Relaxed structures from a DFT study of gaseous SeH(NEtMe); name: (ethylmethylamido)hydridoselenium

They can include metastable forms and fragments. An ion may have rearranged or come apart. Learned potentials proposed many of the starting structures.

The neutral form of SeH(NEtMe) (3 C, 9 H, 1 N and 1 Se atoms, singlet), relaxed in ωB97X-D3(BJ):
14
pbc="F F F"
Se 0.671 -0.739 1.883
H 0.95 -2.03 1.204
C -1.937 0.233 0.181
C -0.588 0.017 -0.485
N 0.548 0.321 0.389
C 1.805 0.392 -0.347
H -2.086 -0.461 1.021
H -2.749 0.069 -0.546
H -2.015 1.261 0.566
H -0.498 0.694 -1.352
H -0.513 -1.018 -0.884
H 2.064 -0.567 -0.841
H 1.725 1.169 -1.125
H 2.621 0.661 0.337

The cation of SeH(NEtMe) (3 C, 9 H, 1 N and 1 Se atoms, charge +1, doublet), relaxed in ωB97X-D3(BJ):
14
pbc="F F F"
Se 0.468 -1.321 1.455
H 1.927 -1.493 1.508
C -1.971 -0.057 0.301
C -0.715 0.446 -0.384
N 0.537 -0.118 0.144
C 1.778 0.251 -0.531
H -2.108 -1.142 0.17
H -2.841 0.437 -0.154
H -1.983 0.192 1.374
H -0.618 1.541 -0.29
H -0.726 0.215 -1.464
H 1.903 -0.373 -1.432
H 1.711 1.306 -0.831
H 2.639 0.115 0.135

The anion of SeH(NEtMe) (3 C, 9 H, 1 N and 1 Se atoms, charge -1, doublet), relaxed in ωB97X-D3(BJ):
14
pbc="F F F"
Se -1.058 -1.885 -2.613
H -0.892 -0.521 -3.144
C -1.153 0.568 1.717
C -0.33 0.365 0.451
N 1.01 -0.072 0.74
C 1.763 -0.269 -0.468
H -1.214 -0.372 2.287
H -0.698 1.331 2.37
H -2.18 0.886 1.47
H -0.297 1.301 -0.148
H -0.807 -0.378 -0.23
H 1.264 -1.026 -1.113
H 1.8 0.658 -1.079
H 2.794 -0.586 -0.239
